Relaxed surfaces of YO4Au2Ca2Cl (P-3m1)

Miller indices refer to the conventional cell with roughly a = 3.7 Å, c = 15.4 Å. A slab's termination, or an adsorbate's site, needn't be the most stable one. Unless it was free, the lattice is the bulk crystal's, which may come from another functional.

A (0001) slab (4 Au, 4 Ca, 2 Cl, 8 O and 2 Y atoms), relaxed in r2SCAN:
20
Lattice="3.6686 0 0 0 6.3542 0 0 0 30.6171" pbc="T T F"
Cl 0 0.558 7.864
Ca 1.834 5.559 9.471
Ca 0 2.185 10.079
O 0 4.41 10.165
O 1.834 1.116 10.557
Au 0 4.46 12.208
Au 1.834 0.996 12.544
O 0 4.396 14.242
O 1.834 0.924 14.54
Y 1.834 3.205 15.105
Y 0 6.327 15.512
O 0 2.253 16.077
O 1.834 5.135 16.375
Au 0 2.181 18.073
Au 1.834 5.072 18.409
O 0 2.061 20.06
Ca 1.834 0.992 20.538
O 1.834 5.121 20.452
Ca 0 3.973 21.146
Cl 1.834 2.619 22.753

A (0001) slab (2 Au, 2 Ca, 1 Cl, 4 O and 1 Y atoms), relaxed in r2SCAN with the first 4 atoms held:
10
Lattice="3.6686 0 0 -1.8343 3.1771 0 0 0 28.549" pbc="T T F"
O 1.834 1.059 12.303
Y 0 0 13.24
O 0 2.118 14.178
Au 0 2.118 16.195
Ca 0 2.118 7.849
O 1.834 1.059 8.237
Au 1.834 1.059 10.304
O 0 2.118 18.141
Ca 1.834 1.059 19.105
Cl 0 0 20.807

A (01-12) slab (8 Au, 8 Ca, 4 Cl, 16 O and 4 Y atoms), relaxed in r2SCAN:
40
Lattice="3.6686 0 0 0 16.5828 0 0 0 25.9552" pbc="T T F"
O 1.834 4.853 7.707
Ca 0 5.818 8.201
Cl 1.834 8.319 8.22
O 1.834 15.258 8.352
Au 1.834 3.069 8.546
Ca 0 10.397 8.818
Au 1.834 13.347 8.867
Y 0 16.377 8.931
O 1.834 1.176 9.291
O 1.834 11.403 9.444
O 0 6.25 10.427
O 0 16.555 11.117
Ca 1.834 7.17 11.201
Au 0 4.427 11.297
Y 1.834 1.385 11.521
Cl 0 9.512 11.474
Ca 1.834 11.872 11.682
Au 0 14.664 11.829
O 0 2.59 12.161
O 0 12.772 12.526
O 1.834 7.463 13.429
O 1.834 1.063 13.794
Au 1.834 5.571 14.126
Ca 0 8.363 14.273
Y 0 2.268 14.435
Cl 1.834 10.723 14.481
Au 1.834 15.808 14.658
O 1.834 3.68 14.839
Ca 0 13.065 14.754
O 1.834 13.985 15.528
O 0 8.832 16.511
O 0 2.476 16.664
Y 1.834 3.858 17.024
Au 0 6.888 17.088
Ca 1.834 9.838 17.137
Au 0 0.583 17.409
O 0 4.977 17.603
Cl 0 11.916 17.735
Ca 1.834 14.417 17.754
O 0 15.383 18.248
